Rb2In2PoTe (P-1)

This crystal was derived from RbInPo (Cmcm; itself a constructed crystal) by replacing 50% of the Po by Te in an ordered pattern.

Method
The geometry is from r2SCAN (VASP, 450 eV cutoff) under symmetry constraints. Values from PBEsol (VASP) and the machine-learned potential PET-MAD-S 1.6 follow a separate relaxation.

Computing times, on virtual CPUs of a shared Intel Xeon server
Method | k-points | One run
r2SCAN (VASP) | 4×4×3 | 3.3 min on 12 CPUs
PBEsol (VASP) | 4×4×3 | 4 min on 4 CPUs
HSE06 (VASP) | 4×4×4 | 30 min on 16 CPUs
PET-MAD-S 1.6 | n/a | under 1 s on 1 CPU
One run is the wall time to compute the 12-atom cell from scratch, at fixed geometry with those k-points, plus any analysis of its bands, orbitals and charges, which differs between methods. HSE06 (VASP) takes its exact exchange from every second k-point along each axis.

Structure
The crystal is triclinic (P-1). Its primitive cell in fractional coordinates:
a, b, c = 7.18, 7.178, 9.979 Å; α, β, γ = 81.58°, 98.42°, 79.19°
Rb 0.9627 0.787 0.3479
Rb 0.4601 0.2901 0.3434
Rb 0.5373 0.713 0.6521
Rb 0.0399 0.2099 0.6566
In 0.8658 0.884 0.944
In 0.3562 0.3939 0.9435
In 0.6342 0.616 0.056
In 0.1438 0.1061 0.0565
Te 0.059 0.6884 0.7414
Te 0.441 0.8116 0.2586
Po 0.5612 0.1913 0.7397
Po 0.9388 0.3087 0.2603

Stability
At 0 K, PET-MAD-S 1.6 finds no imaginary vibration in a supercell of 48 atoms.

Properties
Property | Method and value
Formation energy (eV/atom) | r2SCAN gives −0.779, PBEsol gives −0.576, PET-MAD-S 1.6 gives −0.794
Volume per atom (Å³) | r2SCAN gives 40.97, PBEsol gives 39.60, PET-MAD-S 1.6 gives 40.45
Bulk modulus (GPa) | PET-MAD-S 1.6 gives 20

It has no band gap in r2SCAN.